Relaxed structures: P3121 Te(10-10) on Fm-3m RbCl(100)

3 cells of Te(10-10) on 4 of RbCl(100), with [1-210] along [011]; the film is strained by +3.8% and +3.8% in the plane and −4.3% along its normal. The learned potential PET-MAD placed the film on the substrate, for up to three pairs of terminations. DFT then relaxed up to 6 Å on each side of the interface, with the rest of the substrate held and the rest of the film rigid, and the same atoms of each slab alone.

The interface (Cl24Rb24Te54), relaxed in r2SCAN+rVV10:
102
Lattice="4.634 0 0 0 18.536 0 0 0 53.76" pbc="T T F"
Cl 4.629 0.005 6.925
Rb 2.314 2.321 6.928
Cl 4.629 4.639 6.925
Rb 2.314 6.955 6.928
Cl 4.629 9.273 6.925
Rb 2.314 11.589 6.928
Cl 4.629 13.907 6.925
Rb 2.314 16.223 6.928
Rb 0.008 0.008 10.186
Cl 2.32 2.325 10.176
Rb 0.008 4.642 10.186
Cl 2.32 6.958 10.176
Rb 0.008 9.276 10.186
Cl 2.32 11.592 10.176
Rb 0.008 13.91 10.186
Cl 2.32 16.227 10.176
Cl 0 0 13.471
Rb 2.317 2.317 13.471
Cl 0 4.634 13.471
Rb 2.317 6.951 13.471
Cl 0 9.268 13.471
Rb 2.317 11.585 13.471
Cl 0 13.902 13.471
Rb 2.317 16.219 13.471
Rb 0 0 16.747
Cl 2.317 2.317 16.747
Rb 0 4.634 16.747
Cl 2.317 6.951 16.747
Rb 0 9.268 16.747
Cl 2.317 11.585 16.747
Rb 0 13.902 16.747
Cl 2.317 16.219 16.747
Rb 2.328 2.297 20.038
Cl 0.009 4.624 20.043
Rb 2.333 11.571 19.999
Cl 0.021 13.881 20.038
Rb 2.337 16.199 19.967
Cl 0.016 18.529 20.039
Rb 2.325 6.941 20.064
Cl 0.01 9.243 20.092
Cl 2.378 11.631 23.233
Cl 2.413 16.192 23.162
Rb 0.011 0 23.294
Cl 2.312 2.28 23.341
Rb 4.577 4.587 23.269
Rb 0.076 13.929 23.32
Cl 2.291 6.92 23.408
Rb 4.629 9.23 23.381
Te 1.904 4.725 26.418
Te 1.904 10.807 26.401
Te 1.807 17.036 26.413
Te 0.248 6.777 27.339
Te 0.264 12.897 27.286
Te 0.212 0.586 27.362
Te 1.955 2.651 28.332
Te 1.983 14.957 28.333
Te 1.983 8.8 28.392
Te 4.3 4.617 30.113
Te 4.296 10.789 30.122
Te 4.279 16.965 30.115
Te 2.553 0.461 31.096
Te 2.553 6.64 31.096
Te 2.553 12.818 31.096
Te 4.299 2.509 32.072
Te 4.299 8.688 32.072
Te 4.299 14.867 32.072
Te 1.975 4.581 33.799
Te 1.975 10.759 33.799
Te 1.975 16.938 33.799
Te 0.236 0.461 34.798
Te 0.236 6.64 34.798
Te 0.236 12.818 34.798
Te 1.982 2.509 35.774
Te 1.982 8.688 35.774
Te 1.982 14.867 35.774
Te 4.292 4.581 37.501
Te 4.292 10.759 37.501
Te 4.292 16.938 37.501
Te 2.553 0.461 38.501
Te 2.553 6.64 38.501
Te 2.553 12.818 38.501
Te 4.299 2.509 39.477
Te 4.299 8.688 39.477
Te 4.299 14.867 39.477
Te 1.975 4.581 41.204
Te 1.975 10.759 41.204
Te 1.975 16.938 41.204
Te 0.236 0.461 42.203
Te 0.236 6.64 42.203
Te 0.236 12.818 42.203
Te 1.991 2.487 43.15
Te 1.991 8.666 43.15
Te 1.991 14.845 43.15
Te 4.307 4.498 44.915
Te 4.307 10.677 44.915
Te 4.307 16.855 44.915
Te 2.577 0.346 45.989
Te 2.577 6.525 45.989
Te 2.577 12.704 45.989
Te 4.216 2.41 46.842
Te 4.216 8.588 46.842
Te 4.216 14.767 46.842

The strained slab of P3121 Te(10-10) alone (Te54), relaxed in r2SCAN+rVV10:
54
Lattice="4.634 0 0 0 18.536 0 0 0 33.6" pbc="T T F"
Te 1.881 4.658 6.597
Te 1.881 10.838 6.596
Te 1.883 17.015 6.592
Te 0.236 0.528 7.501
Te 0.234 6.709 7.501
Te 0.235 12.889 7.501
Te 1.969 2.589 8.514
Te 1.969 8.77 8.514
Te 1.969 14.95 8.514
Te 4.284 4.601 10.275
Te 4.284 10.779 10.275
Te 4.284 16.958 10.275
Te 2.536 0.446 11.25
Te 2.536 6.624 11.25
Te 2.536 12.803 11.25
Te 4.282 2.494 12.226
Te 4.282 8.672 12.226
Te 4.282 14.851 12.226
Te 1.958 4.565 13.953
Te 1.958 10.744 13.953
Te 1.958 16.923 13.953
Te 0.219 0.446 14.952
Te 0.219 6.624 14.952
Te 0.219 12.803 14.952
Te 1.965 2.494 15.928
Te 1.965 8.672 15.928
Te 1.965 14.851 15.928
Te 4.275 4.565 17.655
Te 4.275 10.744 17.655
Te 4.275 16.923 17.655
Te 2.536 0.446 18.655
Te 2.536 6.624 18.655
Te 2.536 12.803 18.655
Te 4.282 2.494 19.631
Te 4.282 8.672 19.631
Te 4.282 14.851 19.631
Te 1.958 4.565 21.358
Te 1.958 10.744 21.358
Te 1.958 16.923 21.358
Te 0.219 0.446 22.357
Te 0.219 6.624 22.357
Te 0.219 12.803 22.357
Te 1.974 2.472 23.304
Te 1.974 8.651 23.304
Te 1.974 14.829 23.304
Te 4.291 4.483 25.069
Te 4.291 10.661 25.069
Te 4.291 16.84 25.069
Te 2.56 0.331 26.143
Te 2.56 6.51 26.143
Te 2.56 12.688 26.143
Te 4.2 2.394 26.996
Te 4.2 8.573 26.996
Te 4.2 14.752 26.996
